Relaxed structures: Pm-3m ScF3(100) on I4/mmm SnF4(001)

2 cells of ScF3(100) on 2 of SnF4(001), with [01-1] along [110]; the film is strained by +0.8% and +0.8% in the plane and +0.1% along its normal. The learned potential PET-MAD placed the film on the substrate, for up to three pairs of terminations. DFT then relaxed up to 6 Å on each side of the interface, with the rest of the substrate held and the rest of the film rigid, and the same atoms of each slab alone.

The interface (70 F, 10 Sc and 10 Sn atoms), relaxed in r2SCAN+rVV10:
90
Lattice="4.0647 4.0647 0 -4.0647 4.0647 0 0 0 53.76" pbc="T T F"
F -0.011 4.065 7.232
F 4.053 4.065 7.232
F -0.002 2.03 9.095
F -2.037 4.061 9.095
Sn -0.004 4.061 9.11
F 2.028 4.061 9.095
Sn 4.061 4.061 9.11
F -0.002 6.095 9.095
F -0.004 4.067 11
F 4.061 4.067 11
F -2.034 2.034 11.133
F 2.03 2.034 11.133
Sn -2.032 2.032 13.024
F 0 2.032 13.024
Sn 2.032 2.032 13.024
F -2.032 4.065 13.024
F 2.032 4.065 13.024
F 0 6.097 13.024
F 0 0 14.927
F -2.032 2.032 14.925
F 2.032 2.032 14.925
F 0 4.065 14.927
Sn 0 0 16.827
F 0 2.032 16.827
F -2.032 4.065 16.827
Sn 0 4.065 16.827
F 2.032 4.065 16.827
F 0 6.097 16.827
F 0 0 18.727
F -2.032 2.032 18.73
F 2.032 2.032 18.73
F 0 4.065 18.727
Sn -2.032 2.032 20.631
F 0 2.032 20.631
Sn 2.032 2.032 20.631
F -2.032 4.065 20.631
F 2.032 4.065 20.631
F 0 6.097 20.631
F -2.033 2.034 22.513
F 2.033 2.033 22.523
F 0 4.066 22.485
F 0 0.004 22.903
F -1.976 3.957 24.396
Sn 0 4.068 24.371
F 1.977 4.179 24.396
F -0.061 2.066 24.628
F 0.062 6.07 24.626
Sn 0 0.004 24.801
F -0.001 4.07 26.345
F 3.06 3.497 26.433
F -3.06 4.639 26.433
Sc -0.002 0.004 28.33
F -0.093 2.046 28.349
F 0.088 6.092 28.351
Sc -0.002 4.069 28.455
F -2.015 4.07 28.605
F 2.011 4.068 28.604
F -0.003 0.005 30.363
F -0.002 4.069 30.418
Sc -0.003 0.004 32.399
F -0.003 2.037 32.399
F -2.035 4.069 32.399
Sc -0.003 4.069 32.399
F 2.03 4.069 32.399
F -0.003 6.101 32.399
F -0.003 0.004 34.417
F -0.003 4.069 34.417
Sc -0.003 0.004 36.434
F -0.003 2.037 36.434
F -2.035 4.069 36.434
Sc -0.003 4.069 36.434
F 2.03 4.069 36.434
F -0.003 6.101 36.434
F -0.003 0.004 38.452
F -0.003 4.069 38.452
Sc -0.003 0.004 40.469
F -0.003 2.037 40.469
F -2.035 4.069 40.469
Sc -0.003 4.069 40.469
F 2.03 4.069 40.469
F -0.003 6.101 40.469
F -0.003 0.014 42.461
F -0.006 4.071 42.485
Sc -0.003 0.003 44.385
F -0.008 1.983 44.593
F -2.087 4.068 44.58
F 2.081 4.067 44.575
F -0.005 6.152 44.568
Sc -0.003 4.068 44.665
F -0.002 4.104 46.492

The strained slab of Pm-3m ScF3(100) alone (30 F and 10 Sc atoms), relaxed in r2SCAN+rVV10:
40
Lattice="4.0647 4.0647 0 -4.0647 4.0647 0 0 0 33.6" pbc="T T F"
F -0.014 0.027 6.767
Sc -0.005 0.005 8.6
F -0.003 2.087 8.689
F -1.987 4.067 8.666
F 1.978 4.068 8.681
F -0.006 6.052 8.658
Sc -0.004 4.069 8.84
F 4.063 4.063 10.745
F -0.011 4.084 10.766
Sc -0.003 0.003 12.764
F -0.003 2.035 12.764
F -2.036 4.067 12.764
Sc -0.003 4.067 12.764
F 2.029 4.067 12.764
F -0.003 6.1 12.764
F -0.003 0.003 14.781
F -0.003 4.067 14.781
Sc -0.003 0.003 16.799
F -0.003 2.035 16.799
F -2.036 4.067 16.799
Sc -0.003 4.067 16.799
F 2.029 4.067 16.799
F -0.003 6.1 16.799
F -0.003 0.003 18.816
F -0.003 4.067 18.816
Sc -0.003 0.003 20.834
F -0.003 2.035 20.834
F -2.036 4.067 20.834
Sc -0.003 4.067 20.834
F 2.029 4.067 20.834
F -0.003 6.1 20.834
F -0.003 0.012 22.826
F -0.007 4.07 22.849
Sc 4.061 4.066 24.75
F -2.087 4.067 24.944
F 2.08 4.066 24.939
F -0.005 6.151 24.933
F -0.008 1.982 24.957
Sc -0.003 4.066 25.029
F -0.003 4.102 26.857
